Relaxed point defects in SiO2 (C2/m)

Each is one defect in a periodic cell, named by the atoms that it adds and removes. Nearby atoms may have rearranged, and its site needn't be the most stable one. Unless it was free, the lattice is the bulk crystal's, which may come from another functional.

One interstitial Ag atom (AgO160Si80, atomic moments summing to 0.4 μB), loosely relaxed in r2SCAN:
241
Lattice="-1.5257 -13.5488 7.4769 6.3038 6.7744 14.9938 -18.7106 0 -0.0803" pbc="T T T"
Si -14.277 -1.553 0.832
O -13.878 -0.01 1.052
O -13.05 -2.478 1.33
Si -0.576 -1.542 1.483
Si -3.401 -2.777 1.708
O -1.806 -2.55 1.694
O -15.606 -1.924 1.68
O -1.083 -0.016 1.714
O -18.124 -1.898 2.458
Si -7.244 -5.227 2.946
Si -16.606 -1.567 2.894
O -13.408 -4.339 3.159
O -3.989 -2.442 3.173
O -16.463 -0.004 3.268
O -12.969 -6.774 4.036
O -3.801 0.002 4.099
O -6.915 -4.32 4.235
O -16.233 -2.438 4.193
Si -12.992 -5.212 4.447
Si -3.639 -1.559 4.47
Si -3.642 1.562 4.474
O -11.514 -8.771 4.932
O -11.513 -4.772 4.933
O -2.117 -1.863 4.914
O -2.122 1.876 4.916
O -14.034 -8.581 5.646
O -9.91 -6.772 5.632
Si -7.493 -9.541 5.706
O -9.082 -9.286 5.727
O -14.027 -4.966 5.654
O -9.082 -4.257 5.729
Si -7.492 -4.009 5.711
Si -16.837 -2.755 5.655
O 0.282 -2.515 5.741
O -4.637 -1.925 5.684
O -0.435 0.012 5.743
O -4.638 1.923 5.69
O 0.27 2.549 5.751
Si -10.337 -8.311 5.933
Si -10.336 -5.234 5.935
O -16.561 -9.254 6.033
O -16.557 -4.298 6.024
Si -0.948 -1.513 5.965
Si -0.952 1.534 5.969
O -7.191 -2.465 6.077
O -7.188 2.462 6.075
O -6.349 -0.002 6.341
O -15.835 -6.776 6.378
Si -15.36 -8.306 6.528
Si -15.358 -5.248 6.527
Si -5.952 -1.547 6.552
Si -5.953 1.544 6.556
O -16.12 -11.757 6.747
O -16.111 -1.796 6.737
O -16.125 1.807 6.732
O -6.769 -8.578 6.786
O -6.77 -4.976 6.789
O -10.867 -8.425 7.446
O -10.866 -5.123 7.448
O -1.529 -11.89 7.465
O -1.521 -1.671 7.457
O -1.527 1.679 7.462
O -5.65 -11.753 8.104
O -15.007 -8.596 8.074
O -15.013 -4.953 8.075
O -5.633 -1.811 8.114
O -5.637 1.804 8.118
Si -15.806 -12.016 8.308
Si -6.457 -8.323 8.35
Si -15.799 -1.535 8.298
Si -15.804 1.55 8.292
Si -6.456 -5.234 8.353
O -15.403 0.008 8.514
O -6.063 -6.779 8.571
O -14.57 -11.101 8.796
O -5.222 -9.244 8.825
O -5.217 -4.319 8.83
O -14.565 -2.451 8.789
O -14.569 2.467 8.771
Si -11.461 -8.297 8.932
Si -11.46 -5.256 8.933
Si -2.107 -12.037 8.956
Si -2.093 -1.526 8.951
Si -2.097 1.528 8.955
O -12.683 -9.317 9.131
O -12.684 -4.24 9.132
Si -14.273 4.009 9.142
O -17.125 -11.635 9.166
O -3.336 -11.032 9.17
Si -4.928 -10.789 9.184
Si -14.277 -9.554 9.152
O -7.777 -8.701 9.209
O -11.984 -6.777 9.165
O -7.774 -4.853 9.212
Si -14.277 -3.997 9.151
Si -4.91 -2.777 9.192
O -3.316 -2.541 9.166
O 1.589 -1.914 9.23
O -2.601 0 9.184
O 1.585 1.925 9.229
O -3.324 2.536 9.174
Si -4.917 2.774 9.196
O -0.941 -11.669 10.006
O -10.294 -8.646 9.986
O -10.294 -4.905 9.989
O -0.924 -1.882 10.001
O -0.928 1.888 10.004
Si -18.134 -11.99 10.373
Si -8.772 -8.337 10.426
Si -8.771 -5.214 10.429
Si 0.594 -1.559 10.447
Si 0.591 1.569 10.446
O -14.862 -9.223 10.62
O -14.861 -4.32 10.62
O -5.521 -11.108 10.651
O -5.485 -2.46 10.667
O -5.493 2.457 10.67
O 3.847 4.321 10.691
O -8.613 -6.776 10.799
O 0.73 0.005 10.823
O -14.672 -6.769 11.532
O -5.391 -0.001 11.551
O -17.783 -11.103 11.668
O -8.419 -9.221 11.722
O -8.419 -4.33 11.724
O 0.97 -2.435 11.742
O 0.967 2.445 11.741
O -8.42 4.327 11.715
Si -14.514 -8.329 11.911
Si -14.514 -5.209 11.915
Si -5.165 -1.548 11.952
Si -5.166 1.546 11.953
Si 4.195 5.202 11.99
O -12.993 -8.638 12.358
O -12.994 -4.902 12.365
O -3.629 -1.778 12.397
O -3.63 1.778 12.394
O -12.997 4.887 12.361
O -15.516 -8.686 13.123
O -15.518 -4.848 13.124
Si 0.339 -10.772 13.213
Si -9.01 -9.542 13.19
O -10.604 -9.308 13.198
O -11.309 -6.769 13.191
O -10.602 -4.233 13.206
Si -9.007 -4.002 13.192
Si 0.359 -2.752 13.203
O -1.227 -2.482 13.165
O -6.146 -1.933 13.173
O -6.14 1.927 13.182
O -1.231 2.485 13.166
Si 0.355 2.756 13.202
Si -9.005 4 13.182
O -10.599 4.23 13.2
O 3.188 4.84 13.197
Si -11.826 -8.292 13.415
Si -11.826 -5.246 13.421
Si -11.828 5.236 13.415
O -8.707 -2.457 13.544
Si -2.491 -1.56 13.516
Si -2.493 1.56 13.514
O -8.703 2.457 13.542
O 0.641 -9.229 13.578
O 0.637 -4.3 13.568
O -2.043 0 13.56
O 0.631 4.304 13.573
O 1.473 -6.766 13.843
O -7.857 -0.002 13.802
Si -16.837 -8.309 13.981
Si -7.469 -1.546 14.026
Si -7.469 1.541 14.027
Si 1.869 -5.222 14.059
Si 1.869 5.222 14.055
O -8.291 -8.573 14.267
O -8.283 -4.962 14.272
O 1.067 -1.801 14.302
O 1.062 1.801 14.3
O -8.278 4.961 14.263
O -12.408 -8.443 14.904
O -12.407 -5.1 14.911
O -12.405 5.086 14.906
O -3.062 -1.999 14.955
O -3.065 1.996 14.954
O 2.191 -8.571 15.622
O 2.18 -4.96 15.62
O -7.16 -1.801 15.59
O -7.167 1.794 15.593
O 2.184 4.959 15.616
Si -7.976 -8.313 15.829
Si -7.976 -5.226 15.835
Si 1.359 -1.547 15.869
Si 1.356 1.544 15.866
O -7.577 -6.77 16.047
O 1.736 -0.001 16.095
O -6.741 -9.233 16.307
O -6.746 -4.303 16.327
Si -12.983 -8.295 16.397
Si -12.988 -5.248 16.401
O 2.596 -2.457 16.36
Si -3.626 -1.563 16.398
O -4.072 -0.003 16.354
Si -3.626 1.556 16.397
O 2.596 2.453 16.353
O -14.205 -9.311 16.608
O -13.502 -6.773 16.623
O -14.216 -4.238 16.611
O -9.297 -8.696 16.684
O -9.303 -4.851 16.684
Si 2.901 -4.004 16.708
Si -6.473 -2.756 16.697
O 0.028 -1.938 16.71
O 0.029 1.941 16.71
Si -6.473 2.751 16.696
O -4.886 -2.486 16.76
O -4.888 2.478 16.76
O -11.816 -8.646 17.45
O -11.822 -4.901 17.457
O -2.481 -1.775 17.512
O -2.481 1.773 17.51
Si -10.296 -8.335 17.897
Si -10.301 -5.214 17.898
Si -0.94 -1.547 17.94
Ag -9.797 0.492 17.918
O -7.105 -2.433 18.15
O 2.314 -4.34 18.172
O -10.142 -6.775 18.273
O -0.705 0.001 18.332
O 2.511 -6.786 19.094
O -9.943 -4.336 19.195
O -0.608 -2.452 19.228
Si -6.69 -1.563 19.438
Si 2.665 -5.224 19.468
O 4.185 -4.917 19.915
O -12.841 -6.788 20.666
O 1.662 -4.859 20.678
O -12.134 -4.256 20.67
Si -10.541 -4.022 20.658
Si -13.358 -5.265 20.888
O -0.894 -4.313 21.06
O -0.055 -6.781 21.318
Si 0.342 -5.236 21.535

One interstitial Al atom (AlO64Si32, charge +3), loosely relaxed in r2SCAN:
97
Lattice="7.8296 6.7744 7.517 -7.8296 6.7744 -7.517 -10.881 6.7744 7.4367" pbc="T T T"
O -7.287 8.688 -4.912
Si -5.599 8.305 -4.555
Si -5.718 5.19 -4.536
O -11.798 9.269 -4.308
O -5.641 6.784 -4.125
Al -8.578 9.266 -3.809
O -5.362 9.293 -3.314
O -5.317 4.33 -3.244
O -9.869 8.682 -2.711
O -7.646 9.31 -2.194
Si -5.931 9.595 -1.842
O -3.184 11.675 -1.818
O -8.392 6.781 -1.588
Si -8.799 8.293 -1.408
O -5.718 11.113 -1.414
Si -4.469 12.084 -0.938
O -14.634 11.821 -0.762
O -5.156 5.097 -0.72
O -5.51 8.526 -0.744
O -9.267 8.823 -0.022
O -4.168 11.867 0.628
Si -4.874 5.31 0.849
Si -4.988 8.358 0.821
Si -14.288 12.049 0.794
O -13.877 13.585 1.049
O -4.48 6.853 1.064
O -3.767 9.348 1.135
Si -0.532 1.523 1.305
O -3.626 4.342 1.334
O -13.066 11.109 1.255
Si -0.531 11.937 1.429
Si -9.912 8.381 1.457
O -0.948 13.562 1.494
Si -3.399 2.821 1.742
O -6.169 4.896 1.713
O -6.285 8.738 1.69
O -11.163 9.335 1.684
Si -12.763 9.586 1.664
Si -3.449 10.842 1.653
O -1.858 11.099 1.681
O -15.618 11.698 1.668
O -1.681 2.543 2.092
O -8.766 8.604 2.547
O 0.564 11.698 2.581
Si -7.182 5.273 2.926
Si -7.215 8.365 2.958
O -13.364 9.281 3.126
O -4.004 11.086 3.15
O -6.979 6.82 3.336
O -3.677 13.537 4.028
O -6.829 4.353 4.194
O -6.847 9.3 4.205
Si -3.612 11.944 4.447
Si -3.724 15.06 4.452
O -11.445 8.605 4.786
O -2.071 11.673 4.865
O -9.045 9.321 5.644
O -9.052 17.863 5.576
O 4.782 8.702 5.714
Si -7.449 9.585 5.672
O 0.364 11.099 5.74
O -4.607 11.684 5.669
O -4.548 15.431 5.742
Si -7.46 17.609 5.652
Si 1.956 10.849 5.768
Si -10.298 8.37 5.872
Si -10.305 18.786 5.942
O -9.88 6.816 5.967
Si -0.966 11.928 6.004
O -7.113 16.077 6.033
O -7.156 11.106 6.101
O 2.277 9.354 6.278
O -6.338 13.58 6.291
O 2.957 6.851 6.373
Si 3.487 8.352 6.595
Si -5.929 12.045 6.551
Si -5.956 15.109 6.569
O -6.762 8.573 6.731
O -10.937 8.812 7.353
O -1.556 11.633 7.447
O -10.798 18.414 7.433
O -5.576 11.826 8.108
O -5.617 15.354 8.115
O 4.022 8.534 8.152
Si -6.419 8.339 8.279
O -5.253 9.303 8.802
Si -2.076 12.027 8.922
O -2.51 13.604 8.867
O -7.823 8.675 9.11
Si -4.918 10.834 9.204
O -3.329 11.104 9.288
O -0.881 11.82 9.975
O -5.551 11.101 10.667
O -5.369 13.571 11.503
Si -5.201 12.025 11.934
Si -5.16 15.119 11.887
O -3.686 11.777 12.429

One interstitial Al atom (AlO64Si32, charge +1), loosely relaxed in r2SCAN:
97
Lattice="7.8296 6.7744 7.517 -7.8296 6.7744 -7.517 -10.881 6.7744 7.4367" pbc="T T T"
O -7.283 8.772 -4.919
Si -5.721 5.196 -4.548
Si -5.724 8.352 -4.539
O -11.839 9.219 -4.324
O -5.677 6.783 -4.222
O -5.298 4.376 -3.231
O -5.351 9.203 -3.227
O -9.892 8.861 -2.628
O -7.555 9.323 -1.858
O -8.402 6.795 -1.815
Si -5.923 9.533 -1.758
O -3.112 11.645 -1.808
Si -8.79 8.319 -1.515
O -5.652 11.075 -1.396
Si -4.422 12.034 -0.947
O -5.179 5.016 -0.682
O -5.308 8.533 -0.667
O -14.588 11.777 -0.747
O -0.015 1.804 0.007
O -9.326 8.538 -0.038
O -4.104 11.815 0.617
Si -14.285 12.026 0.818
Si -4.889 5.258 0.884
Si -4.93 8.321 0.898
O -4.47 6.794 1.123
O -13.914 13.572 1.057
O -3.728 9.297 1.329
O -13.043 11.115 1.297
O -3.669 4.299 1.363
Si -0.555 1.522 1.475
Si -9.93 8.312 1.455
Si -0.54 11.969 1.486
Si -3.426 2.75 1.717
O -6.212 4.883 1.732
O -6.255 8.677 1.747
O -11.142 9.334 1.669
Si -12.738 9.581 1.684
Si -3.416 10.835 1.702
O -1.821 11.042 1.718
O -15.609 11.635 1.669
O -0.968 13.535 1.692
O -1.804 2.504 1.842
O -8.767 8.608 2.522
O 0.593 11.584 2.562
Si -7.221 5.227 2.948
Si -7.241 8.327 2.975
O -13.317 9.271 3.157
O -4.015 11.191 3.158
O -7.058 6.776 3.37
Al -0.851 3.775 3.8
O -6.896 9.243 4.247
O -3.582 13.582 4.178
Si -3.592 11.987 4.487
Si -3.612 15.148 4.502
O -11.458 8.601 4.883
O -2.095 11.557 4.917
O 4.741 8.71 5.736
O -9.085 9.347 5.713
Si -7.487 9.578 5.71
Si 1.931 10.831 5.749
O 0.346 11.097 5.739
O -4.618 11.673 5.681
O -4.578 15.477 5.734
Si -7.466 17.571 5.694
O -9.059 17.813 5.678
O -9.769 6.8 5.85
Si -10.295 8.329 5.956
Si -0.952 11.997 5.962
Si -10.285 18.808 5.957
O 2.195 9.285 6.133
O -7.174 11.118 6.068
O -7.146 16.036 6.073
O 2.984 6.794 6.33
O -6.327 13.575 6.339
Si 3.412 8.327 6.57
Si -5.937 12.03 6.552
Si -5.932 15.111 6.575
O -6.787 8.603 6.792
O -10.858 18.551 7.437
O -1.491 11.841 7.46
O 3.759 8.541 8.145
O -5.611 11.758 8.107
O -5.618 15.369 8.133
Si -6.466 8.34 8.347
O -5.229 9.247 8.833
Si -2.084 12.024 8.943
O -2.613 13.556 9.102
O -7.804 8.727 9.197
Si -4.901 10.786 9.188
O -3.305 11.012 9.175
O -0.913 11.723 10.006
O -5.481 11.112 10.659
O -5.357 13.573 11.542
O 0.962 11.087 11.739
Si -5.154 12.022 11.94
Si -5.156 15.121 11.944
O -3.628 11.772 12.402

One interstitial Al atom (AlO64Si32, charge -1, atomic moments summing to 0.3 μB), relaxed in r2SCAN:
97
Lattice="7.8296 6.7744 7.517 -7.8296 6.7744 -7.517 -10.881 6.7744 7.4367" pbc="T T T"
O -7.271 8.559 -4.952
Si -5.727 5.221 -4.535
Si -5.729 8.32 -4.533
O -11.832 9.232 -4.329
O -5.529 6.771 -4.117
O -5.373 9.221 -3.25
O -9.957 8.604 -2.608
O -7.563 9.301 -1.788
Si -5.968 9.547 -1.789
O -3.114 11.646 -1.767
O -8.293 6.777 -1.655
Si -8.796 8.314 -1.53
O -5.681 11.074 -1.378
Si -4.449 12.007 -0.925
O -14.605 11.751 -0.756
O -5.253 4.972 -0.707
O -5.258 8.565 -0.709
O -9.376 8.569 -0.053
O -4.125 11.731 0.639
Si -14.303 12.006 0.811
Si -4.945 5.228 0.855
Si -4.95 8.314 0.853
O -13.875 13.546 1.016
O -4.551 6.772 1.076
O -13.074 11.081 1.298
O -3.711 4.322 1.359
Si -9.954 8.311 1.423
O -3.72 9.226 1.357
Si -0.591 1.527 1.467
Si -0.59 12.01 1.467
O -1.126 13.543 1.58
O -1.821 2.527 1.722
Si -3.412 2.775 1.717
O -6.275 4.857 1.705
O -6.283 8.681 1.702
O -11.182 9.305 1.687
Si -12.781 9.541 1.682
Si -3.409 10.769 1.717
O -1.817 11.007 1.726
O -15.635 11.664 1.659
Al 2.287 6.802 2.355
O -8.792 8.608 2.501
O 0.561 11.755 2.564
Si -7.26 5.214 2.931
Si -7.262 8.325 2.933
O -13.35 9.244 3.157
O -4.001 11.09 3.187
O -7.086 6.769 3.325
O -3.839 13.549 4.077
O -6.899 9.22 4.217
O 2.465 11.098 4.265
Si -3.657 11.994 4.472
Si -3.659 15.104 4.474
O -11.493 8.648 4.886
O -2.124 11.722 4.905
O -9.083 9.29 5.667
Si -7.495 9.541 5.688
Si 1.865 10.773 5.724
O 0.272 11.028 5.719
O -4.636 11.623 5.696
O -4.64 15.473 5.697
Si -7.494 17.55 5.688
O -9.082 17.804 5.669
O -9.845 6.772 5.784
O 4.714 8.672 5.753
Si -10.328 8.316 5.944
Si -10.328 18.776 5.944
O -7.184 11.079 6.044
Si -0.962 12.011 5.983
O -7.187 16.011 6.047
O 2.143 9.242 6.131
O -6.341 13.546 6.295
O 2.963 6.772 6.446
Si -5.968 12.006 6.549
Si 3.375 8.312 6.59
Si -5.97 15.086 6.551
O -6.781 8.566 6.763
O -10.873 8.552 7.436
O -10.876 18.538 7.434
O -1.54 11.75 7.46
O -5.629 11.753 8.105
O -5.631 15.337 8.107
O 3.692 8.596 8.155
Si -6.475 8.311 8.329
O -5.244 9.234 8.812
Si -2.122 12.002 8.936
O -2.616 13.543 9.069
O -7.805 8.655 9.18
Si -4.949 10.775 9.195
O -3.349 11.007 9.196
O -0.959 11.705 10.012
O -5.516 11.074 10.671
O -5.277 13.546 11.558
O 0.929 11.092 11.733
Si -5.186 11.988 11.951
Si -5.189 15.104 11.954
O -3.661 11.669 12.4

One interstitial Al atom (AlO64Si32, atomic moments summing to 0.2 μB), relaxed in r2SCAN:
97
Lattice="7.8296 6.7744 7.517 -7.8296 6.7744 -7.517 -10.881 6.7744 7.4367" pbc="T T T"
O -7.224 8.629 -4.972
Si -5.692 5.212 -4.538
Si -5.696 8.335 -4.533
O -5.534 6.772 -4.167
O -5.337 9.203 -3.228
O -9.938 8.717 -2.604
O -8.318 6.775 -1.803
O -7.536 9.307 -1.778
Si -5.935 9.531 -1.767
O -3.083 11.646 -1.796
Si -8.78 8.311 -1.555
O -5.632 11.072 -1.394
Si -4.405 12.013 -0.936
O -5.222 5 -0.689
O -5.243 8.558 -0.676
O -14.585 11.753 -0.74
O -9.331 8.464 -0.055
O -0.058 1.791 -0.01
O -0.012 11.775 -0.009
O -4.078 11.769 0.627
Si -14.265 12.013 0.82
Si -4.91 5.241 0.877
Si -4.91 8.314 0.884
O -13.88 13.557 1.041
O -4.482 6.776 1.104
O -13.021 11.103 1.294
O -3.7 4.283 1.35
Si -9.92 8.297 1.432
O -3.689 9.257 1.35
Si -0.572 1.54 1.492
Si -0.561 12.006 1.483
O -1.053 13.546 1.647
Si -3.408 2.742 1.733
O -6.24 4.885 1.729
O -6.231 8.68 1.746
O -11.14 9.313 1.654
Si -12.732 9.561 1.67
Si -3.391 10.799 1.723
O -15.58 11.62 1.683
O -1.806 2.53 1.802
O -1.796 11.021 1.754
O -8.756 8.62 2.497
O 0.613 11.68 2.539
Si -7.228 5.229 2.957
Si -7.235 8.335 2.96
O -13.317 9.259 3.144
O -4.007 11.131 3.178
O -4.039 15.953 3.178
O -7.068 6.782 3.366
Al -0.953 5.064 3.804
O -6.903 9.252 4.238
O -3.709 13.545 4.158
O 2.495 11.106 4.278
Si -3.625 11.973 4.494
Si -3.629 15.12 4.493
O -11.447 8.602 4.86
O -2.119 11.596 4.945
O 4.746 8.692 5.722
O -9.081 9.324 5.727
Si -7.488 9.561 5.712
Si 1.901 10.799 5.747
O 0.308 11.033 5.742
O -4.643 11.626 5.692
O -4.626 15.469 5.708
Si -7.473 17.559 5.7
O -9.064 17.808 5.698
O -9.782 6.792 5.848
Si -10.309 8.323 5.965
Si -0.943 12.008 5.969
Si -10.295 18.804 5.958
O 2.201 9.259 6.132
O -7.193 11.101 6.09
O -7.184 16.016 6.074
O -6.348 13.556 6.346
O 3.007 6.777 6.352
Si 3.426 8.314 6.581
Si -5.952 12.013 6.562
Si -5.951 15.099 6.563
O -6.763 8.588 6.78
O -1.476 11.856 7.477
O 3.762 8.542 8.144
O -5.618 11.754 8.12
O -5.638 15.364 8.123
Si -6.442 8.327 8.34
O -5.2 9.238 8.815
Si -2.082 12.024 8.955
O -2.615 13.547 9.144
O -7.758 8.711 9.205
Si -4.896 10.778 9.188
O -3.3 11.005 9.171
O -0.924 11.71 10.029
O -5.477 11.089 10.661
O -5.339 13.56 11.528
O 0.954 11.088 11.748
Si -5.146 12.01 11.935
Si -5.148 15.111 11.934
O -3.616 11.751 12.384

One interstitial Al atom (AlO64Si32, charge +2, atomic moments summing to 0.4 μB), loosely relaxed in r2SCAN:
97
Lattice="7.8296 6.7744 7.517 -7.8296 6.7744 -7.517 -10.881 6.7744 7.4367" pbc="T T T"
O -7.332 8.749 -4.869
Si -5.686 8.335 -4.553
Si -5.727 5.2 -4.545
O -11.829 9.253 -4.323
O -5.697 6.792 -4.168
Al -8.578 9.795 -3.808
O -5.328 9.267 -3.296
O -5.305 4.357 -3.246
O -9.823 8.744 -2.75
O -7.574 9.282 -2.093
Si -5.914 9.556 -1.821
O -3.14 11.68 -1.8
O -8.416 6.758 -1.621
Si -8.776 8.295 -1.491
O -5.675 11.078 -1.4
Si -4.451 12.065 -0.942
O -14.616 11.818 -0.759
O -5.18 5.086 -0.719
O -5.408 8.506 -0.73
O -9.299 8.759 -0.082
O -0.029 1.976 -0.02
O -4.145 11.86 0.626
Si -4.954 8.341 0.838
Si -14.286 12.051 0.801
Si -4.887 5.291 0.851
O -4.47 6.827 1.09
O -13.894 13.593 1.052
O -3.743 9.333 1.192
O -3.663 4.307 1.316
O -13.061 11.116 1.269
Si -0.552 1.523 1.391
Si -9.912 8.363 1.397
Si -0.528 11.931 1.439
O -0.922 13.538 1.529
Si -3.415 2.782 1.723
O -6.204 4.903 1.699
O -6.26 8.726 1.699
O -11.151 9.331 1.66
Si -12.747 9.586 1.66
Si -3.44 10.843 1.669
O -1.849 11.082 1.7
O -15.616 11.694 1.666
O -1.752 2.516 1.991
O -8.764 8.604 2.487
O 0.575 11.632 2.568
Si -7.205 5.271 2.918
Si -7.229 8.363 2.939
O -13.326 9.279 3.132
O -4.019 11.12 3.151
O -7.014 6.818 3.332
O -3.621 13.554 4.07
O -6.839 4.363 4.19
O -6.886 9.291 4.201
Si -3.602 11.962 4.453
Si -3.638 15.098 4.451
O -11.447 8.609 4.847
O -2.079 11.615 4.869
O -9.039 17.85 5.6
O 4.759 8.705 5.711
O -9.059 9.325 5.675
Si -7.465 9.586 5.676
O 0.354 11.083 5.721
O -4.602 11.688 5.674
O -4.504 15.436 5.741
Si -7.445 17.609 5.655
Si 1.945 10.847 5.752
Si -10.3 8.359 5.935
O -9.856 6.805 5.966
Si -0.97 11.923 5.99
O -7.082 16.078 6.018
Si -10.294 18.781 5.952
O -7.155 11.114 6.08
O 2.249 9.335 6.221
O 2.957 6.825 6.338
O -6.321 13.59 6.287
Si -5.928 12.05 6.542
Si -5.911 15.118 6.549
Si 3.453 8.337 6.577
O -6.769 8.586 6.74
O -1.547 11.617 7.444
O -10.817 18.401 7.428
O 3.913 8.513 8.142
O -5.595 11.822 8.103
O -5.612 15.366 8.108
Si -6.467 8.346 8.3
O -5.292 9.304 8.825
Si -2.087 12.014 8.909
O -2.531 13.585 8.872
O -7.872 8.674 9.111
Si -4.935 10.834 9.202
O -3.342 11.083 9.261
O -0.906 11.801 9.98
O -5.543 11.123 10.669
O -5.346 13.579 11.516
Si -5.177 12.033 11.941
Si -5.149 15.127 11.91
O -3.654 11.773 12.411

One interstitial Mg atom (MgO64Si32, charge +2), loosely relaxed in r2SCAN:
97
Lattice="7.8296 6.7744 7.517 -7.8296 6.7744 -7.517 -10.881 6.7744 7.4367" pbc="T T T"
O -7.277 8.775 -4.966
Si -5.688 8.344 -4.566
Si -5.75 5.204 -4.544
O -11.783 9.255 -4.312
O -5.686 6.798 -4.197
Mg -8.588 9.707 -3.789
O -5.41 9.256 -3.27
O -5.354 4.38 -3.226
O -9.909 8.774 -2.613
O -7.625 9.367 -1.989
Si -5.957 9.584 -1.79
O -3.154 11.636 -1.809
O -8.327 6.806 -1.742
Si -8.799 8.301 -1.452
O -5.711 11.128 -1.443
Si -4.451 12.045 -0.944
O -5.164 4.992 -0.678
O -5.399 8.576 -0.691
O -14.614 11.785 -0.735
O -9.303 8.588 0.007
O -4.179 11.777 0.618
Si -14.303 12.031 0.826
Si -4.899 5.269 0.883
Si -4.975 8.346 0.874
O -4.528 6.818 1.078
O -13.917 13.573 1.074
O -3.738 9.282 1.288
O -13.07 11.112 1.302
Si -0.561 1.524 1.388
O -3.638 4.357 1.39
Si -9.94 8.339 1.503
Si -0.569 12.002 1.465
Si -3.396 2.81 1.73
O -6.199 4.858 1.745
O -6.29 8.724 1.723
O -11.165 9.345 1.678
Si -12.765 9.577 1.676
Si -3.436 10.817 1.685
O -1.846 11.069 1.655
O -15.633 11.656 1.681
O -1.028 13.578 1.683
O -1.728 2.592 1.922
O -8.782 8.649 2.565
O 0.552 11.645 2.562
Si -7.221 5.232 2.945
Si -7.244 8.35 2.971
O -13.369 9.246 3.133
O -3.993 11.143 3.163
O -7.054 6.791 3.322
O -3.658 13.569 4.119
O -6.866 9.248 4.243
Si -3.601 11.977 4.476
Si -3.664 15.115 4.495
O -11.45 8.66 4.811
O -2.075 11.643 4.898
O -9.801 6.807 5.749
O 4.77 8.715 5.735
O -9.066 9.347 5.703
Si -7.466 9.575 5.702
O -4.602 11.667 5.688
O -4.6 15.48 5.724
Si -7.481 17.58 5.699
O -9.075 17.816 5.685
Si 1.917 10.818 5.765
O 0.328 11.075 5.797
Si -10.292 8.341 5.872
Si -10.3 18.815 5.927
Si -0.952 12.003 5.99
O 2.215 9.28 6.147
O -7.159 11.107 6.083
O -7.164 16.042 6.066
O -6.328 13.571 6.314
O 2.999 6.818 6.376
Si 3.448 8.347 6.578
Si -5.928 12.032 6.552
Si -5.96 15.109 6.568
O -6.773 8.58 6.771
O -10.929 8.582 7.368
O -10.847 18.652 7.433
O -1.546 11.873 7.463
O 3.862 8.588 8.144
O -5.604 11.786 8.112
O -5.627 15.362 8.119
Si -6.444 8.337 8.324
O -5.237 9.265 8.826
Si -2.099 12.039 8.966
O -2.604 13.579 9.134
O -7.806 8.723 9.161
Si -4.914 10.803 9.195
O -3.319 11.034 9.211
O -0.909 11.72 9.999
O -5.524 11.114 10.657
O -5.334 13.564 11.569
O 0.956 11.116 11.752
Si -5.176 12.004 11.947
Si -5.155 15.124 11.922
O -3.662 11.71 12.416

One interstitial Cu atom (CuO64Si32, charge +1), loosely relaxed in r2SCAN:
97
Lattice="7.8296 6.7744 7.517 -7.8296 6.7744 -7.517 -10.881 6.7744 7.4367" pbc="T T T"
O -7.337 8.595 -4.936
Si -5.739 5.139 -4.578
Si -5.833 8.228 -4.555
O -11.891 9.28 -4.324
O -5.628 6.703 -4.143
O -5.421 9.163 -3.248
O -9.984 8.666 -2.615
O -7.606 9.364 -1.786
O -3.068 11.689 -1.837
O -8.289 6.827 -1.714
Si -6.025 9.557 -1.743
Si -8.837 8.344 -1.536
O -5.609 11.098 -1.531
Si -4.412 12.034 -0.963
O -14.592 11.822 -0.777
O -5.26 4.974 -0.747
O -5.295 8.609 -0.682
O -0.031 1.77 0.023
O -9.393 8.554 -0.047
O -4.124 11.717 0.58
Si -4.96 5.232 0.82
Si -14.28 12.033 0.791
Si -4.968 8.318 0.884
O -4.567 6.776 1.044
O -13.906 13.582 1.048
O -3.728 4.314 1.307
O -13.037 11.124 1.256
Si -9.96 8.314 1.439
O -3.73 9.23 1.354
Si -0.596 11.983 1.419
Si -0.655 1.508 1.476
O -15.597 11.634 1.649
O -1.113 13.51 1.628
O -1.883 2.493 1.731
Si -3.469 2.777 1.717
O -6.284 4.86 1.676
O -6.284 8.703 1.738
O -11.18 9.315 1.712
Si -12.764 9.592 1.681
Si -3.413 10.772 1.693
O -1.82 10.979 1.653
O -8.796 8.603 2.513
O 0.581 11.625 2.458
Si -7.244 5.217 2.921
Si -7.271 8.324 2.958
O -3.996 11.15 3.145
O -13.369 9.35 3.163
O -7.07 6.768 3.331
O -3.855 13.602 4.066
O -6.938 9.224 4.25
O 2.445 11.027 4.227
Si -3.66 12.047 4.438
Si -3.688 15.155 4.474
O -11.505 8.696 4.912
O -2.134 11.766 4.883
O 4.675 8.762 5.746
O -9.12 9.398 5.739
Si -7.525 9.598 5.702
Si 1.838 10.773 5.706
O 0.256 11.066 5.679
O -4.652 11.669 5.656
O -4.649 15.509 5.718
Si -7.469 17.597 5.678
O -9.06 17.865 5.662
O -9.782 6.86 5.791
Si -10.273 18.87 5.914
Si -10.333 8.378 5.97
Si -0.968 12.062 5.952
O 2.099 9.232 6.109
O -7.204 11.138 6.05
O -7.198 16.069 6.109
O 3.008 6.79 6.337
O -6.374 13.597 6.338
Si -5.967 12.057 6.509
Si 3.354 8.345 6.591
Si -5.97 15.136 6.577
O -6.817 8.646 6.811
O -1.532 11.825 7.44
O -10.927 18.601 7.353
O -5.636 11.78 8.078
O -5.655 15.37 8.145
O 3.643 8.573 8.161
Si -6.509 8.333 8.35
O -5.32 9.284 8.907
Si -2.092 12.035 8.926
Si -4.903 10.823 9.13
O -2.644 13.551 9.101
O -7.848 8.662 9.236
O -3.323 11.014 9.173
O -0.949 11.713 10.007
O -5.499 11.2 10.643
Cu -6.975 10.171 11.184
O -5.361 13.667 11.532
O 0.951 11.086 11.717
Si -5.104 12.149 11.944
Si -5.198 15.228 11.965
O -3.586 11.825 12.31
